Relaxed structures from a DFT study of the reaction H2O(g) → OH* + H* (dissociative adsorption) at the two atoms of the upper terrace's last dimer (bare Si and bare Si) on otherwise H-covered Si(001)-2×1 with rebonded SB steps

They can include metastable forms and reference structures, such as a clean host or a free molecule. Learned potentials proposed many of the starting structures, and made any amorphous part.

A slab (H92OSi204), relaxed in r2SCAN+rVV10 with the first 128 atoms held:
297
Lattice="15.3748 0 0 0 30.7495 0 0 0 25" pbc="T T F"
H 1.922 0.789 6
H 5.766 0.789 6
H 9.609 0.789 6
H 13.453 0.789 6
H 1.922 3.055 6
H 5.766 3.055 6
H 9.609 3.055 6
H 13.453 3.055 6
H 1.922 4.633 6
H 5.766 4.633 6
H 9.609 4.633 6
H 13.453 4.633 6
H 1.922 6.899 6
H 5.766 6.899 6
H 9.609 6.899 6
H 13.453 6.899 6
H 1.922 8.476 6
H 5.766 8.476 6
H 9.609 8.476 6
H 13.453 8.476 6
H 1.922 10.742 6
H 5.766 10.742 6
H 9.609 10.742 6
H 13.453 10.742 6
H 1.922 12.32 6
H 5.766 12.32 6
H 9.609 12.32 6
H 13.453 12.32 6
H 1.922 14.586 6
H 5.766 14.586 6
H 9.609 14.586 6
H 13.453 14.586 6
H 1.922 16.164 6
H 5.766 16.164 6
H 9.609 16.164 6
H 13.453 16.164 6
H 1.922 18.43 6
H 5.766 18.43 6
H 9.609 18.43 6
H 13.453 18.43 6
H 1.922 20.007 6
H 5.766 20.007 6
H 9.609 20.007 6
H 13.453 20.007 6
H 1.922 22.273 6
H 5.766 22.273 6
H 9.609 22.273 6
H 13.453 22.273 6
H 1.922 23.851 6
H 5.766 23.851 6
H 9.609 23.851 6
H 13.453 23.851 6
H 1.922 26.117 6
H 5.766 26.117 6
H 9.609 26.117 6
H 13.453 26.117 6
H 1.922 27.695 6
H 5.766 27.695 6
H 9.609 27.695 6
H 13.453 27.695 6
H 1.922 29.961 6
H 5.766 29.961 6
H 9.609 29.961 6
H 13.453 29.961 6
Si 1.922 1.922 6.968
Si 5.766 1.922 6.968
Si 9.609 1.922 6.968
Si 13.453 1.922 6.968
Si 1.922 5.766 6.968
Si 5.766 5.766 6.968
Si 9.609 5.766 6.968
Si 13.453 5.766 6.968
Si 1.922 9.609 6.968
Si 5.766 9.609 6.968
Si 9.609 9.609 6.968
Si 13.453 9.609 6.968
Si 1.922 13.453 6.968
Si 5.766 13.453 6.968
Si 9.609 13.453 6.968
Si 13.453 13.453 6.968
Si 1.922 17.297 6.968
Si 5.766 17.297 6.968
Si 9.609 17.297 6.968
Si 13.453 17.297 6.968
Si 1.922 21.14 6.968
Si 5.766 21.14 6.968
Si 9.609 21.14 6.968
Si 13.453 21.14 6.968
Si 1.922 24.984 6.968
Si 5.766 24.984 6.968
Si 9.609 24.984 6.968
Si 13.453 24.984 6.968
Si 1.922 28.828 6.968
Si 5.766 28.828 6.968
Si 9.609 28.828 6.968
Si 13.453 28.828 6.968
Si 0 1.922 8.327
Si 3.844 1.922 8.327
Si 7.687 1.922 8.327
Si 11.531 1.922 8.327
Si 0 5.766 8.327
Si 3.844 5.766 8.327
Si 7.687 5.766 8.327
Si 11.531 5.766 8.327
Si 0 9.609 8.327
Si 3.844 9.609 8.327
Si 7.687 9.609 8.327
Si 11.531 9.609 8.327
Si 0 13.453 8.327
Si 3.844 13.453 8.327
Si 7.687 13.453 8.327
Si 11.531 13.453 8.327
Si 0 17.297 8.327
Si 3.844 17.297 8.327
Si 7.687 17.297 8.327
Si 11.531 17.297 8.327
Si 0 21.14 8.327
Si 3.844 21.14 8.327
Si 7.687 21.14 8.327
Si 11.531 21.14 8.327
Si 0 24.984 8.327
Si 3.844 24.984 8.327
Si 7.687 24.984 8.327
Si 11.531 24.984 8.327
Si 0 28.828 8.327
Si 3.844 28.828 8.327
Si 7.687 28.828 8.327
Si 11.531 28.828 8.327
Si 0 3.844 9.63
Si 3.843 3.844 9.63
Si 7.688 3.844 9.63
Si 11.531 3.844 9.63
Si 3.86 11.526 9.616
Si 7.663 11.524 9.613
Si 11.545 11.527 9.618
Si 15.35 11.526 9.616
Si 3.864 26.911 9.616
Si 7.668 26.911 9.616
Si 11.551 26.911 9.615
Si 15.356 26.911 9.615
Si 3.87 15.38 9.67
Si 7.671 15.379 9.672
Si 11.558 15.38 9.671
Si 15.348 15.38 9.669
Si 3.873 19.22 9.708
Si 7.655 19.22 9.708
Si 11.565 19.22 9.709
Si 15.338 19.218 9.712
Si 3.869 23.056 9.669
Si 7.663 23.056 9.669
Si 11.557 23.057 9.669
Si 15.35 23.057 9.668
Si 3.844 7.717 9.792
Si 7.689 7.718 9.795
Si 11.536 7.717 9.793
Si 15.372 7.718 9.795
Si 3.846 30.719 9.794
Si 7.685 30.719 9.794
Si 11.533 30.719 9.794
Si 15.373 30.719 9.794
Si 1.922 3.844 10.944
Si 5.766 3.843 10.944
Si 9.61 3.843 10.944
Si 13.453 3.844 10.944
Si 1.918 11.496 10.868
Si 9.599 11.495 10.867
Si 1.922 26.94 10.869
Si 9.61 26.942 10.869
Si 5.763 11.578 10.956
Si 13.448 11.581 10.961
Si 1.922 15.38 10.952
Si 9.615 15.377 10.964
Si 1.92 19.218 11.005
Si 9.611 19.225 11.001
Si 1.922 23.056 10.953
Si 9.61 23.059 10.953
Si 5.766 26.858 10.958
Si 13.453 26.858 10.957
Si 5.771 15.423 11.072
Si 13.454 15.428 11.077
Si 5.766 23.011 11.073
Si 13.454 23.009 11.073
Si 1.922 7.757 11.233
Si 5.765 7.773 11.239
Si 9.615 7.757 11.234
Si 13.453 7.78 11.247
Si 5.763 19.224 11.167
Si 13.45 19.214 11.18
Si 1.922 30.679 11.234
Si 5.765 30.66 11.245
Si 9.61 30.68 11.233
Si 13.453 30.659 11.245
Si 1.917 13.393 12.161
Si 9.62 13.388 12.175
Si 1.922 25.043 12.161
Si 9.611 25.046 12.161
Si 5.763 13.466 12.341
Si 13.442 13.47 12.342
Si 1.917 17.268 12.303
Si 9.636 17.275 12.302
Si 1.921 21.168 12.303
Si 9.613 21.171 12.302
Si 5.767 24.968 12.339
Si 13.453 24.967 12.337
Si 1.922 2.01 12.428
Si 5.766 2.003 12.426
Si 9.61 2.01 12.428
Si 13.453 2.003 12.426
Si 1.922 5.677 12.428
Si 5.766 5.683 12.426
Si 9.611 5.677 12.427
Si 13.453 5.685 12.426
Si 1.92 9.848 12.524
Si 9.63 9.846 12.521
Si 5.756 17.277 12.542
Si 1.922 28.588 12.525
Si 9.61 28.59 12.524
Si 5.762 9.87 12.552
Si 13.449 9.881 12.563
Si 13.439 17.268 12.566
Si 5.766 21.165 12.556
Si 13.452 21.164 12.555
Si 5.766 28.559 12.558
Si 13.453 28.558 12.559
Si -0.001 2.638 13.641
Si 3.845 2.638 13.641
Si 7.687 2.638 13.641
Si 11.533 2.638 13.642
Si 3.845 5.049 13.641
Si 7.687 5.049 13.64
Si 11.534 5.048 13.641
Si 15.373 5.049 13.641
Si 0.057 13.134 13.565
Si 3.778 13.128 13.565
Si 7.742 13.084 13.568
Si 11.467 13.172 13.596
Si 0.063 25.304 13.567
Si 3.782 25.304 13.567
Si 7.751 25.309 13.567
Si 11.47 25.305 13.567
Si 0.022 10.634 13.736
Si 3.82 10.629 13.734
Si 7.718 10.593 13.725
Si 11.517 10.663 13.745
Si 0.024 27.803 13.736
Si 3.82 27.803 13.736
Si 7.712 27.806 13.735
Si 11.508 27.803 13.736
Si 11.411 17.123 13.833
Si 0.11 17.179 13.802
Si 3.726 17.181 13.8
Si 7.8 17.225 13.774
Si 0.115 21.256 13.803
Si 3.728 21.258 13.802
Si 7.806 21.27 13.802
Si 11.417 21.254 13.806
Si 8.593 15.076 14.64
Si 0.707 15.066 14.9
Si 3.129 15.065 14.894
Si 0.711 23.37 14.9
Si 3.132 23.371 14.9
Si 8.403 23.38 14.901
Si 10.823 23.371 14.9
H 0 2.112 15.039
H 3.844 2.112 15.039
H 7.687 2.113 15.039
H 11.532 2.111 15.039
H 0 5.575 15.039
H 3.845 5.575 15.039
H 7.687 5.576 15.038
H 11.532 5.574 15.039
Si 0.711 19.217 14.979
Si 3.126 19.22 14.977
Si 8.426 19.24 14.972
Si 10.841 19.203 14.972
H 0.042 10.144 15.146
H 3.806 10.14 15.144
H 7.727 10.122 15.141
H 11.49 10.14 15.144
Si 10.906 15.057 15.081
H 0.04 28.294 15.146
H 3.804 28.294 15.146
H 7.728 28.297 15.145
H 11.492 28.295 15.145
H 0.231 15.068 16.316
H 3.621 15.069 16.308
H 0.228 23.37 16.313
H 3.617 23.369 16.313
H 7.915 23.374 16.313
H 11.307 23.373 16.313
H 0.223 19.219 16.391
H 3.623 19.216 16.387
H 7.917 19.208 16.381
H 11.304 19.224 16.394
O 8.042 15.162 16.548
H 7.546 15.966 16.767
H 8.917 15.212 16.99

A slab (H92OSi204), relaxed in r2SCAN+rVV10 with the first 128 atoms held:
297
Lattice="15.3748 0 0 0 30.7495 0 0 0 25" pbc="T T F"
H 1.922 0.789 6
H 5.766 0.789 6
H 9.609 0.789 6
H 13.453 0.789 6
H 1.922 3.055 6
H 5.766 3.055 6
H 9.609 3.055 6
H 13.453 3.055 6
H 1.922 4.633 6
H 5.766 4.633 6
H 9.609 4.633 6
H 13.453 4.633 6
H 1.922 6.899 6
H 5.766 6.899 6
H 9.609 6.899 6
H 13.453 6.899 6
H 1.922 8.476 6
H 5.766 8.476 6
H 9.609 8.476 6
H 13.453 8.476 6
H 1.922 10.742 6
H 5.766 10.742 6
H 9.609 10.742 6
H 13.453 10.742 6
H 1.922 12.32 6
H 5.766 12.32 6
H 9.609 12.32 6
H 13.453 12.32 6
H 1.922 14.586 6
H 5.766 14.586 6
H 9.609 14.586 6
H 13.453 14.586 6
H 1.922 16.164 6
H 5.766 16.164 6
H 9.609 16.164 6
H 13.453 16.164 6
H 1.922 18.43 6
H 5.766 18.43 6
H 9.609 18.43 6
H 13.453 18.43 6
H 1.922 20.007 6
H 5.766 20.007 6
H 9.609 20.007 6
H 13.453 20.007 6
H 1.922 22.273 6
H 5.766 22.273 6
H 9.609 22.273 6
H 13.453 22.273 6
H 1.922 23.851 6
H 5.766 23.851 6
H 9.609 23.851 6
H 13.453 23.851 6
H 1.922 26.117 6
H 5.766 26.117 6
H 9.609 26.117 6
H 13.453 26.117 6
H 1.922 27.695 6
H 5.766 27.695 6
H 9.609 27.695 6
H 13.453 27.695 6
H 1.922 29.961 6
H 5.766 29.961 6
H 9.609 29.961 6
H 13.453 29.961 6
Si 1.922 1.922 6.968
Si 5.766 1.922 6.968
Si 9.609 1.922 6.968
Si 13.453 1.922 6.968
Si 1.922 5.766 6.968
Si 5.766 5.766 6.968
Si 9.609 5.766 6.968
Si 13.453 5.766 6.968
Si 1.922 9.609 6.968
Si 5.766 9.609 6.968
Si 9.609 9.609 6.968
Si 13.453 9.609 6.968
Si 1.922 13.453 6.968
Si 5.766 13.453 6.968
Si 9.609 13.453 6.968
Si 13.453 13.453 6.968
Si 1.922 17.297 6.968
Si 5.766 17.297 6.968
Si 9.609 17.297 6.968
Si 13.453 17.297 6.968
Si 1.922 21.14 6.968
Si 5.766 21.14 6.968
Si 9.609 21.14 6.968
Si 13.453 21.14 6.968
Si 1.922 24.984 6.968
Si 5.766 24.984 6.968
Si 9.609 24.984 6.968
Si 13.453 24.984 6.968
Si 1.922 28.828 6.968
Si 5.766 28.828 6.968
Si 9.609 28.828 6.968
Si 13.453 28.828 6.968
Si 0 1.922 8.327
Si 3.844 1.922 8.327
Si 7.687 1.922 8.327
Si 11.531 1.922 8.327
Si 0 5.766 8.327
Si 3.844 5.766 8.327
Si 7.687 5.766 8.327
Si 11.531 5.766 8.327
Si 0 9.609 8.327
Si 3.844 9.609 8.327
Si 7.687 9.609 8.327
Si 11.531 9.609 8.327
Si 0 13.453 8.327
Si 3.844 13.453 8.327
Si 7.687 13.453 8.327
Si 11.531 13.453 8.327
Si 0 17.297 8.327
Si 3.844 17.297 8.327
Si 7.687 17.297 8.327
Si 11.531 17.297 8.327
Si 0 21.14 8.327
Si 3.844 21.14 8.327
Si 7.687 21.14 8.327
Si 11.531 21.14 8.327
Si 0 24.984 8.327
Si 3.844 24.984 8.327
Si 7.687 24.984 8.327
Si 11.531 24.984 8.327
Si 0 28.828 8.327
Si 3.844 28.828 8.327
Si 7.687 28.828 8.327
Si 11.531 28.828 8.327
Si 0 3.844 9.63
Si 3.844 3.844 9.63
Si 7.688 3.844 9.63
Si 11.531 3.844 9.63
Si 3.859 11.526 9.616
Si 7.663 11.525 9.613
Si 11.544 11.527 9.618
Si 15.35 11.526 9.616
Si 3.864 26.911 9.616
Si 7.668 26.911 9.616
Si 11.551 26.911 9.615
Si 15.356 26.911 9.615
Si 3.87 15.379 9.67
Si 7.671 15.379 9.672
Si 11.558 15.38 9.671
Si 15.349 15.38 9.669
Si 3.873 19.22 9.708
Si 7.655 19.22 9.708
Si 11.565 19.22 9.709
Si 15.338 19.218 9.712
Si 3.869 23.056 9.669
Si 7.663 23.056 9.669
Si 11.556 23.057 9.669
Si 15.35 23.057 9.668
Si 3.844 7.717 9.792
Si 7.689 7.718 9.795
Si 11.536 7.717 9.793
Si 15.372 7.718 9.795
Si 3.846 30.719 9.794
Si 7.686 30.719 9.794
Si 11.533 30.719 9.794
Si 15.373 30.719 9.794
Si 1.922 3.843 10.944
Si 5.766 3.843 10.944
Si 9.61 3.843 10.944
Si 13.453 3.844 10.945
Si 1.918 11.497 10.868
Si 9.598 11.496 10.869
Si 1.922 26.94 10.869
Si 9.61 26.942 10.869
Si 5.763 11.577 10.956
Si 13.448 11.58 10.961
Si 1.922 15.38 10.952
Si 9.615 15.377 10.964
Si 1.92 19.219 11.005
Si 9.611 19.225 11.001
Si 1.922 23.056 10.953
Si 9.61 23.059 10.953
Si 5.766 26.858 10.958
Si 13.453 26.858 10.957
Si 5.771 15.423 11.072
Si 13.455 15.428 11.076
Si 5.767 23.01 11.073
Si 13.454 23.009 11.072
Si 1.921 7.757 11.233
Si 5.764 7.772 11.239
Si 9.615 7.757 11.234
Si 13.453 7.78 11.247
Si 5.763 19.224 11.166
Si 13.45 19.215 11.179
Si 1.922 30.679 11.234
Si 5.766 30.66 11.244
Si 9.61 30.68 11.234
Si 13.453 30.66 11.245
Si 1.918 13.393 12.161
Si 9.619 13.389 12.178
Si 1.922 25.043 12.161
Si 9.611 25.046 12.161
Si 5.763 13.466 12.341
Si 13.444 13.471 12.34
Si 1.918 17.269 12.302
Si 9.636 17.276 12.302
Si 1.921 21.168 12.303
Si 9.613 21.17 12.303
Si 5.767 24.968 12.339
Si 13.453 24.967 12.337
Si 1.922 2.01 12.428
Si 5.766 2.003 12.426
Si 9.61 2.01 12.428
Si 13.453 2.003 12.426
Si 1.922 5.678 12.428
Si 5.766 5.683 12.425
Si 9.611 5.677 12.427
Si 13.453 5.685 12.426
Si 1.92 9.848 12.524
Si 9.63 9.846 12.522
Si 5.756 17.278 12.542
Si 1.922 28.588 12.525
Si 9.61 28.59 12.524
Si 5.761 9.87 12.552
Si 13.449 9.881 12.563
Si 13.441 17.269 12.565
Si 5.766 21.165 12.556
Si 13.452 21.165 12.554
Si 5.766 28.559 12.559
Si 13.454 28.558 12.559
Si -0.001 2.638 13.641
Si 3.845 2.638 13.641
Si 7.686 2.638 13.641
Si 11.533 2.637 13.642
Si 3.845 5.049 13.641
Si 7.687 5.05 13.64
Si 11.534 5.048 13.641
Si 15.373 5.049 13.641
Si 0.057 13.134 13.565
Si 3.778 13.129 13.566
Si 7.74 13.082 13.571
Si 11.47 13.172 13.594
Si 0.063 25.304 13.567
Si 3.782 25.304 13.567
Si 7.751 25.309 13.567
Si 11.47 25.305 13.567
Si 0.022 10.635 13.735
Si 3.82 10.63 13.734
Si 7.717 10.591 13.725
Si 11.517 10.663 13.745
Si 0.024 27.802 13.736
Si 3.82 27.803 13.736
Si 7.712 27.806 13.735
Si 11.508 27.804 13.736
Si 11.414 17.126 13.83
Si 0.111 17.18 13.802
Si 3.725 17.182 13.8
Si 7.801 17.225 13.772
Si 0.115 21.257 13.803
Si 3.728 21.258 13.803
Si 7.806 21.271 13.802
Si 11.418 21.255 13.806
Si 8.59 15.077 14.64
Si 0.707 15.067 14.899
Si 3.129 15.066 14.895
Si 0.711 23.37 14.9
Si 3.132 23.371 14.9
Si 8.403 23.379 14.901
Si 10.823 23.371 14.9
H 0 2.112 15.039
H 3.845 2.112 15.039
H 7.687 2.113 15.039
H 11.532 2.111 15.039
H 0 5.575 15.039
H 3.845 5.575 15.039
H 7.687 5.576 15.038
H 11.532 5.574 15.039
Si 0.712 19.217 14.978
Si 3.127 19.22 14.977
Si 8.427 19.239 14.971
Si 10.842 19.203 14.971
H 0.042 10.145 15.145
H 3.806 10.139 15.144
H 7.725 10.116 15.14
H 11.491 10.141 15.144
Si 10.905 15.061 15.069
H 0.04 28.294 15.146
H 3.804 28.294 15.146
H 7.727 28.297 15.145
H 11.492 28.295 15.145
H 0.232 15.069 16.316
H 3.618 15.07 16.309
H 0.228 23.369 16.314
H 3.616 23.369 16.313
H 7.916 23.374 16.313
H 11.307 23.373 16.314
H 0.223 19.219 16.39
H 3.622 19.217 16.388
H 7.92 19.206 16.382
H 11.304 19.222 16.393
O 8.056 15.183 16.554
H 7.625 16.027 16.76
H 8.945 15.192 16.974

A slab (H92OSi204), relaxed in r2SCAN+rVV10 with the first 128 atoms held:
297
Lattice="15.3748 0 0 0 30.7495 0 0 0 25" pbc="T T F"
H 1.922 0.789 6
H 5.766 0.789 6
H 9.609 0.789 6
H 13.453 0.789 6
H 1.922 3.055 6
H 5.766 3.055 6
H 9.609 3.055 6
H 13.453 3.055 6
H 1.922 4.633 6
H 5.766 4.633 6
H 9.609 4.633 6
H 13.453 4.633 6
H 1.922 6.899 6
H 5.766 6.899 6
H 9.609 6.899 6
H 13.453 6.899 6
H 1.922 8.476 6
H 5.766 8.476 6
H 9.609 8.476 6
H 13.453 8.476 6
H 1.922 10.742 6
H 5.766 10.742 6
H 9.609 10.742 6
H 13.453 10.742 6
H 1.922 12.32 6
H 5.766 12.32 6
H 9.609 12.32 6
H 13.453 12.32 6
H 1.922 14.586 6
H 5.766 14.586 6
H 9.609 14.586 6
H 13.453 14.586 6
H 1.922 16.164 6
H 5.766 16.164 6
H 9.609 16.164 6
H 13.453 16.164 6
H 1.922 18.43 6
H 5.766 18.43 6
H 9.609 18.43 6
H 13.453 18.43 6
H 1.922 20.007 6
H 5.766 20.007 6
H 9.609 20.007 6
H 13.453 20.007 6
H 1.922 22.273 6
H 5.766 22.273 6
H 9.609 22.273 6
H 13.453 22.273 6
H 1.922 23.851 6
H 5.766 23.851 6
H 9.609 23.851 6
H 13.453 23.851 6
H 1.922 26.117 6
H 5.766 26.117 6
H 9.609 26.117 6
H 13.453 26.117 6
H 1.922 27.695 6
H 5.766 27.695 6
H 9.609 27.695 6
H 13.453 27.695 6
H 1.922 29.961 6
H 5.766 29.961 6
H 9.609 29.961 6
H 13.453 29.961 6
Si 1.922 1.922 6.968
Si 5.766 1.922 6.968
Si 9.609 1.922 6.968
Si 13.453 1.922 6.968
Si 1.922 5.766 6.968
Si 5.766 5.766 6.968
Si 9.609 5.766 6.968
Si 13.453 5.766 6.968
Si 1.922 9.609 6.968
Si 5.766 9.609 6.968
Si 9.609 9.609 6.968
Si 13.453 9.609 6.968
Si 1.922 13.453 6.968
Si 5.766 13.453 6.968
Si 9.609 13.453 6.968
Si 13.453 13.453 6.968
Si 1.922 17.297 6.968
Si 5.766 17.297 6.968
Si 9.609 17.297 6.968
Si 13.453 17.297 6.968
Si 1.922 21.14 6.968
Si 5.766 21.14 6.968
Si 9.609 21.14 6.968
Si 13.453 21.14 6.968
Si 1.922 24.984 6.968
Si 5.766 24.984 6.968
Si 9.609 24.984 6.968
Si 13.453 24.984 6.968
Si 1.922 28.828 6.968
Si 5.766 28.828 6.968
Si 9.609 28.828 6.968
Si 13.453 28.828 6.968
Si 0 1.922 8.327
Si 3.844 1.922 8.327
Si 7.687 1.922 8.327
Si 11.531 1.922 8.327
Si 0 5.766 8.327
Si 3.844 5.766 8.327
Si 7.687 5.766 8.327
Si 11.531 5.766 8.327
Si 0 9.609 8.327
Si 3.844 9.609 8.327
Si 7.687 9.609 8.327
Si 11.531 9.609 8.327
Si 0 13.453 8.327
Si 3.844 13.453 8.327
Si 7.687 13.453 8.327
Si 11.531 13.453 8.327
Si 0 17.297 8.327
Si 3.844 17.297 8.327
Si 7.687 17.297 8.327
Si 11.531 17.297 8.327
Si 0 21.14 8.327
Si 3.844 21.14 8.327
Si 7.687 21.14 8.327
Si 11.531 21.14 8.327
Si 0 24.984 8.327
Si 3.844 24.984 8.327
Si 7.687 24.984 8.327
Si 11.531 24.984 8.327
Si 0 28.828 8.327
Si 3.844 28.828 8.327
Si 7.687 28.828 8.327
Si 11.531 28.828 8.327
Si 0 3.843 9.63
Si 3.843 3.843 9.63
Si 7.688 3.843 9.63
Si 11.531 3.843 9.63
Si 3.864 11.526 9.615
Si 7.672 11.525 9.615
Si 11.551 11.524 9.614
Si 15.355 11.526 9.615
Si 3.863 26.911 9.615
Si 7.667 26.911 9.615
Si 11.551 26.911 9.615
Si 15.355 26.911 9.615
Si 3.871 15.381 9.672
Si 7.671 15.38 9.675
Si 11.546 15.38 9.675
Si 15.346 15.381 9.672
Si 3.877 19.219 9.711
Si 7.655 19.221 9.708
Si 11.564 19.221 9.708
Si 15.342 19.219 9.711
Si 3.868 23.057 9.669
Si 7.662 23.058 9.668
Si 11.556 23.058 9.668
Si 15.35 23.057 9.669
Si 0 7.715 9.791
Si 3.844 7.715 9.791
Si 7.686 7.716 9.793
Si 11.533 7.716 9.793
Si 3.845 30.719 9.794
Si 7.685 30.72 9.794
Si 11.533 30.72 9.794
Si 15.373 30.719 9.794
Si 1.922 3.843 10.944
Si 5.766 3.841 10.944
Si 9.609 3.839 10.944
Si 13.453 3.841 10.944
Si 1.922 11.496 10.868
Si 9.613 11.478 10.867
Si 9.609 23.066 10.95
Si 1.922 26.94 10.869
Si 9.609 26.946 10.867
Si 5.768 11.575 10.956
Si 13.452 11.573 10.957
Si 1.921 15.381 10.953
Si 9.608 15.371 10.981
Si 1.922 19.22 11.007
Si 9.609 19.232 11.001
Si 1.922 23.057 10.953
Si 5.765 26.86 10.957
Si 13.453 26.86 10.957
Si 5.772 15.43 11.078
Si 13.445 15.427 11.079
Si 5.765 23.013 11.072
Si 13.453 23.013 11.072
Si 9.609 7.747 11.234
Si 1.922 7.755 11.232
Si 5.762 7.769 11.237
Si 13.457 7.77 11.237
Si 5.767 19.225 11.174
Si 13.452 19.225 11.174
Si 1.922 30.679 11.233
Si 5.765 30.66 11.243
Si 9.609 30.682 11.232
Si 13.454 30.66 11.243
Si 1.921 13.392 12.16
Si 9.614 13.371 12.183
Si 1.922 25.044 12.161
Si 9.609 25.052 12.158
Si 5.762 13.466 12.338
Si 13.456 13.464 12.341
Si 1.921 17.27 12.304
Si 9.607 17.282 12.312
Si 1.922 21.169 12.304
Si 9.609 21.181 12.299
Si 5.766 24.971 12.338
Si 13.452 24.971 12.338
Si 1.922 2.009 12.428
Si 5.765 2.002 12.426
Si 9.609 2.008 12.429
Si 13.453 2.002 12.426
Si 1.922 5.676 12.428
Si 5.765 5.681 12.425
Si 9.609 5.671 12.427
Si 13.453 5.681 12.425
Si 1.921 9.846 12.523
Si 9.614 9.829 12.523
Si 5.758 9.864 12.548
Si 13.456 9.863 12.549
Si 1.922 28.589 12.525
Si 9.609 28.595 12.521
Si 5.762 17.28 12.56
Si 13.457 17.28 12.558
Si 5.766 21.172 12.557
Si 13.452 21.172 12.557
Si 5.764 28.561 12.557
Si 13.454 28.561 12.557
Si -0.001 2.637 13.642
Si 3.845 2.637 13.641
Si 7.685 2.636 13.642
Si 11.533 2.636 13.642
Si 3.845 5.048 13.641
Si 7.686 5.047 13.641
Si 11.533 5.047 13.641
Si 15.373 5.048 13.641
Si 0.065 13.127 13.568
Si 3.779 13.129 13.567
Si 7.735 13.083 13.568
Si 11.488 13.064 13.576
Si 0.062 25.305 13.567
Si 3.781 25.305 13.567
Si 7.75 25.317 13.565
Si 11.468 25.317 13.565
Si 0.021 10.626 13.732
Si 3.819 10.629 13.732
Si 7.7 10.598 13.726
Si 11.519 10.584 13.747
Si 0.024 27.804 13.736
Si 3.82 27.804 13.736
Si 7.711 27.811 13.733
Si 11.507 27.811 13.733
Si 0.118 17.182 13.807
Si 3.725 17.183 13.806
Si 7.797 17.235 13.819
Si 11.422 17.243 13.815
Si 0.115 21.259 13.804
Si 3.728 21.259 13.804
Si 7.805 21.286 13.802
Si 11.412 21.287 13.802
Si 10.717 15.086 14.634
Si 8.455 15.089 14.715
Si 0.711 15.065 14.899
Si 3.132 15.066 14.899
Si 0.711 23.372 14.901
Si 3.132 23.372 14.901
Si 8.399 23.393 14.9
Si 10.818 23.394 14.9
H 0 2.111 15.039
H 3.844 2.111 15.039
H 7.686 2.109 15.039
H 11.533 2.109 15.039
H -0.001 5.574 15.039
H 3.845 5.574 15.039
H 7.687 5.574 15.038
H 11.532 5.574 15.038
Si 0.714 19.222 14.982
Si 3.129 19.222 14.982
Si 8.4 19.269 14.996
Si 10.812 19.272 14.997
H 0.038 10.135 15.142
H 3.807 10.138 15.142
H 7.698 10.1 15.136
H 11.523 10.083 15.149
H 0.039 28.296 15.145
H 3.804 28.296 15.145
H 7.727 28.302 15.142
H 11.491 28.303 15.142
O 9.678 12.016 16.314
H 0.229 15.066 16.313
H 3.615 15.066 16.312
H 0.227 23.371 16.314
H 3.616 23.371 16.314
H 7.909 23.386 16.312
H 11.308 23.386 16.312
H 0.221 19.221 16.392
H 3.622 19.221 16.392
H 7.903 19.263 16.404
H 11.313 19.262 16.403
H 9.593 12.949 16.54
H 8.84 11.626 16.58
